Relaxed surfaces of Pt2Bi3Sb (P21)

Miller indices refer to the conventional cell with roughly a = 6.8 Å, b = 6.8 Å, c = 6.8 Å, beta = 91.1°. A slab's termination, or an adsorbate's site, needn't be the most stable one. Unless it was free, the lattice is the bulk crystal's, which may come from another functional.

A (100) slab with H added as an adsorbate (Bi12HPt8Sb4), relaxed in RPBE with the first 12 atoms held:
25
Lattice="6.8166 0 0 0 6.8195 0 0 0 26.4555" pbc="T T F"
Bi 5.618 2.177 6.036
Bi 4.295 5.578 6.191
Pt 6.678 6.684 7.176
Pt 3.355 3.175 7.371
Sb 2.376 0.679 7.636
Bi 0.698 4.086 7.641
Bi 5.588 1.291 9.346
Sb 4.11 4.659 9.485
Pt 3.117 0.232 10.225
Pt 6.539 3.742 10.278
Bi 2.3 2.851 11.086
Bi 0.56 6.285 11.11
Bi 5.644 2.874 12.835
Bi 3.944 6.274 12.873
Pt 6.536 0.322 13.671
Pt 3.085 3.691 13.743
Sb 2.139 1.277 14.445
Bi 0.573 4.645 14.642
Bi 5.568 0.825 16.277
Sb 3.817 4.269 16.338
Pt 2.873 6.77 16.618
Pt 6.322 3.465 17.005
Bi 1.956 2.354 17.812
Bi 0.607 5.841 18.039
H 5.75 2.968 18.416

A (100) slab with CO added as an adsorbate (Bi12COPt8Sb4), relaxed in RPBE with the first 12 atoms held:
26
Lattice="6.8166 0 0 0 6.8195 0 0 0 26.4555" pbc="T T F"
Bi 5.618 2.177 6.036
Bi 4.295 5.578 6.191
Pt 6.678 6.684 7.176
Pt 3.355 3.175 7.371
Sb 2.376 0.679 7.636
Bi 0.698 4.086 7.641
Bi 5.588 1.291 9.346
Sb 4.11 4.659 9.485
Pt 3.117 0.232 10.225
Pt 6.539 3.742 10.278
Bi 2.3 2.851 11.086
Bi 0.56 6.285 11.11
Bi 5.649 2.849 12.829
Bi 3.959 6.252 12.85
Pt 6.547 0.302 13.691
Pt 3.086 3.667 13.735
Sb 2.165 1.248 14.425
Bi 0.54 4.582 14.693
Bi 5.614 0.878 16.262
Sb 3.832 4.35 16.266
Pt 2.941 0.024 16.639
Pt 6.342 3.553 17.159
Bi 2.081 2.421 17.821
Bi 0.689 6.028 18.081
C 5.727 3.229 18.935
O 5.39 3.043 20.03
